Relaxed structures from a DFT study of CH2CHC adsorbed on N/Ti-terminated TiN(100)

They can include metastable forms and reference structures, such as a clean host or a free molecule. Learned potentials proposed many of the starting structures, and made any amorphous part.

A slab (C3H3N48Ti48), relaxed in rev-vdW-DF2 with the first 48 atoms held:
102
Lattice="10.7848 0 0 -4.148 9.9552 0 0 0 22.5" pbc="T T F"
N 0.01 0 6
Ti 2.084 0.415 6
N 4.158 0.83 6
Ti 6.232 1.244 6
N 8.306 1.659 6
Ti -0.405 2.074 6
N 1.669 2.489 6
Ti 3.743 2.904 6
N 5.817 3.318 6
Ti 7.891 3.733 6
N -0.82 4.148 6
Ti 1.254 4.563 6
N 3.328 4.978 6
Ti 5.402 5.392 6
N 7.476 5.807 6
Ti -1.234 6.222 6
N 0.84 6.637 6
Ti 2.914 7.052 6
N 4.988 7.466 6
Ti 7.062 7.881 6
N -1.649 8.296 6
Ti 0.425 8.711 6
N 2.499 9.126 6
Ti 4.573 9.54 6
Ti 0.01 0 8.115
N 2.084 0.415 8.115
Ti 4.158 0.83 8.115
N 6.232 1.244 8.115
Ti 8.306 1.659 8.115
N -0.405 2.074 8.115
Ti 1.669 2.489 8.115
N 3.743 2.904 8.115
Ti 5.817 3.318 8.115
N 7.891 3.733 8.115
Ti -0.82 4.148 8.115
N 1.254 4.563 8.115
Ti 3.328 4.978 8.115
N 5.402 5.392 8.115
Ti 7.476 5.807 8.115
N -1.234 6.222 8.115
Ti 0.84 6.637 8.115
N 2.914 7.052 8.115
Ti 4.988 7.466 8.115
N 7.062 7.881 8.115
Ti -1.649 8.296 8.115
N 0.425 8.711 8.115
Ti 2.499 9.126 8.115
N 4.573 9.54 8.115
Ti 2.088 0.417 10.209
N 4.16 0.83 10.237
Ti 6.247 1.247 10.232
Ti -0.424 2.087 10.226
N 1.666 2.487 10.237
Ti 3.744 2.904 10.216
N 5.815 3.321 10.245
Ti 7.895 3.743 10.242
Ti 1.239 4.556 10.217
N 3.327 4.981 10.237
Ti 5.434 5.401 10.234
Ti -1.264 6.201 10.234
N 0.835 6.636 10.242
Ti 2.918 7.057 10.213
N 4.987 7.466 10.239
Ti 7.062 7.859 10.213
N -1.649 8.296 10.239
Ti 0.427 8.715 10.21
N 2.499 9.124 10.24
Ti 4.573 9.534 10.201
N -4.135 9.954 10.237
N 8.308 1.659 10.266
N -0.823 4.148 10.264
N 7.477 5.803 10.263
Ti 4.152 0.816 12.229
Ti 1.683 2.479 12.227
Ti 5.717 3.305 12.231
Ti 3.302 4.99 12.224
Ti 0.838 6.647 12.228
Ti 4.96 7.471 12.234
Ti -1.629 8.31 12.231
Ti 2.486 9.12 12.235
Ti -4.118 9.95 12.222
Ti 8.339 1.578 12.333
N -0.364 2.051 12.328
Ti -0.748 4.153 12.306
N -1.218 6.24 12.346
N 2.089 0.413 12.377
N 6.219 1.242 12.377
N 3.731 2.902 12.393
N 7.838 3.754 12.351
N 1.252 4.565 12.398
N 5.379 5.398 12.372
Ti 7.45 5.945 12.416
N 2.908 7.054 12.381
N 7.056 7.907 12.4
N 0.425 8.711 12.383
N 4.571 9.538 12.393
C 8.27 3.254 13.612
C 8.441 4.162 14.632
C 7.801 5.502 14.557
H 6.771 5.452 14.966
H -2.444 6.269 15.137
H 8.944 3.815 15.546

A slab (C3H3N48Ti48), relaxed in rev-vdW-DF2 with the first 48 atoms held:
102
Lattice="10.7848 0 0 -4.148 9.9552 0 0 0 22.5" pbc="T T F"
N 0.01 0 6
Ti 2.084 0.415 6
N 4.158 0.83 6
Ti 6.232 1.244 6
N 8.306 1.659 6
Ti -0.405 2.074 6
N 1.669 2.489 6
Ti 3.743 2.904 6
N 5.817 3.318 6
Ti 7.891 3.733 6
N -0.82 4.148 6
Ti 1.254 4.563 6
N 3.328 4.978 6
Ti 5.402 5.392 6
N 7.476 5.807 6
Ti -1.234 6.222 6
N 0.84 6.637 6
Ti 2.914 7.052 6
N 4.988 7.466 6
Ti 7.062 7.881 6
N -1.649 8.296 6
Ti 0.425 8.711 6
N 2.499 9.126 6
Ti 4.573 9.54 6
Ti 0.01 0 8.115
N 2.084 0.415 8.115
Ti 4.158 0.83 8.115
N 6.232 1.244 8.115
Ti 8.306 1.659 8.115
N -0.405 2.074 8.115
Ti 1.669 2.489 8.115
N 3.743 2.904 8.115
Ti 5.817 3.318 8.115
N 7.891 3.733 8.115
Ti -0.82 4.148 8.115
N 1.254 4.563 8.115
Ti 3.328 4.978 8.115
N 5.402 5.392 8.115
Ti 7.476 5.807 8.115
N -1.234 6.222 8.115
Ti 0.84 6.637 8.115
N 2.914 7.052 8.115
Ti 4.988 7.466 8.115
N 7.062 7.881 8.115
Ti -1.649 8.296 8.115
N 0.425 8.711 8.115
Ti 2.499 9.126 8.115
N 4.573 9.54 8.115
N 0.014 0 10.237
Ti 2.087 0.421 10.213
N 4.157 0.829 10.24
Ti 6.229 1.259 10.232
N 8.31 1.658 10.245
Ti -0.409 2.107 10.234
N 1.669 2.488 10.239
Ti 3.737 2.901 10.201
Ti 7.898 3.74 10.242
Ti 1.234 4.554 10.213
N 3.326 4.98 10.237
Ti 5.421 5.38 10.226
Ti -1.242 6.186 10.234
N 0.839 6.637 10.239
Ti 2.915 7.056 10.209
N 4.988 7.462 10.237
Ti 7.061 7.864 10.217
N -1.648 8.291 10.242
Ti 0.428 8.714 10.21
N 2.499 9.127 10.237
Ti 4.573 9.541 10.216
N 5.817 3.32 10.266
N -0.824 4.146 10.263
N 7.478 5.804 10.264
Ti 4.157 0.815 12.235
Ti 8.332 1.561 12.231
Ti 1.684 2.465 12.234
Ti 3.316 4.994 12.222
Ti 0.846 6.66 12.231
Ti 4.974 7.475 12.227
Ti -1.639 8.298 12.228
Ti 2.489 9.114 12.229
Ti -4.116 9.936 12.224
Ti 5.73 3.317 12.333
N 5.365 5.421 12.329
Ti 7.454 5.873 12.306
N -1.224 6.243 12.347
N 2.088 0.41 12.381
N 6.235 1.232 12.377
N -0.39 2.054 12.372
N 3.742 2.901 12.393
N 7.931 3.692 12.351
Ti -0.682 4.176 12.415
N 1.281 4.568 12.4
N 2.91 7.055 12.377
N 7.065 7.879 12.398
N 0.425 8.711 12.383
N 4.576 9.529 12.393
C 7.304 3.897 13.612
C -1.224 4.322 14.557
C 8.077 4.399 14.634
H -0.876 3.349 14.957
H -0.724 5.111 15.142
H 7.565 4.727 15.549

A slab (C3H3N48Ti48), relaxed in rev-vdW-DF2 with the first 48 atoms held:
102
Lattice="10.7848 0 0 -4.148 9.9552 0 0 0 22.5" pbc="T T F"
N 0.01 0 6
Ti 2.084 0.415 6
N 4.158 0.83 6
Ti 6.232 1.244 6
N 8.306 1.659 6
Ti -0.405 2.074 6
N 1.669 2.489 6
Ti 3.743 2.904 6
N 5.817 3.318 6
Ti 7.891 3.733 6
N -0.82 4.148 6
Ti 1.254 4.563 6
N 3.328 4.978 6
Ti 5.402 5.392 6
N 7.476 5.807 6
Ti -1.234 6.222 6
N 0.84 6.637 6
Ti 2.914 7.052 6
N 4.988 7.466 6
Ti 7.062 7.881 6
N -1.649 8.296 6
Ti 0.425 8.711 6
N 2.499 9.126 6
Ti 4.573 9.54 6
Ti 0.01 0 8.115
N 2.084 0.415 8.115
Ti 4.158 0.83 8.115
N 6.232 1.244 8.115
Ti 8.306 1.659 8.115
N -0.405 2.074 8.115
Ti 1.669 2.489 8.115
N 3.743 2.904 8.115
Ti 5.817 3.318 8.115
N 7.891 3.733 8.115
Ti -0.82 4.148 8.115
N 1.254 4.563 8.115
Ti 3.328 4.978 8.115
N 5.402 5.392 8.115
Ti 7.476 5.807 8.115
N -1.234 6.222 8.115
Ti 0.84 6.637 8.115
N 2.914 7.052 8.115
Ti 4.988 7.466 8.115
N 7.062 7.881 8.115
Ti -1.649 8.296 8.115
N 0.425 8.711 8.115
Ti 2.499 9.126 8.115
N 4.573 9.54 8.115
Ti 2.07 0.408 10.215
N 4.158 0.836 10.238
Ti 6.268 1.237 10.239
Ti -0.437 2.055 10.23
N 1.666 2.49 10.229
Ti 3.75 2.913 10.204
N 5.817 3.317 10.245
Ti 7.887 3.692 10.228
N -0.821 4.144 10.241
Ti 1.258 4.563 10.212
N 3.328 4.981 10.233
Ti 5.4 5.404 10.218
N 7.48 5.796 10.239
Ti -1.233 6.221 10.213
N 0.837 6.634 10.238
Ti 2.913 7.061 10.225
N 4.989 7.477 10.248
Ti 7.058 7.89 10.221
N -1.649 8.292 10.233
Ti 0.418 8.714 10.197
Ti 4.567 9.567 10.234
N -4.144 9.951 10.24
N 8.309 1.657 10.28
N 2.5 9.126 10.266
Ti 0.102 0.001 12.232
Ti 4.135 0.853 12.222
Ti 1.677 2.508 12.214
Ti 5.797 3.328 12.232
Ti -0.807 4.158 12.232
Ti 3.317 4.978 12.226
Ti 7.494 5.801 12.225
Ti 0.827 6.607 12.23
Ti 5.028 7.393 12.242
Ti -1.641 8.277 12.224
N 6.148 1.289 12.309
N -0.363 2.088 12.316
Ti 2.378 9.067 12.32
N 2.092 0.418 12.392
N 3.736 2.908 12.372
N 7.89 3.748 12.374
N 1.255 4.56 12.384
N 5.403 5.391 12.396
N -1.234 6.215 12.382
N 2.909 7.043 12.377
N 7.078 7.869 12.378
N 0.41 8.7 12.387
Ti 8.31 1.722 12.477
N 4.712 9.515 12.655
C 3.773 9.769 13.662
C 8.022 0.836 14.631
H 10.115 1.448 14.62
C 9.083 1.717 14.845
H 7.075 1.056 15.14
H 8.952 2.541 15.549
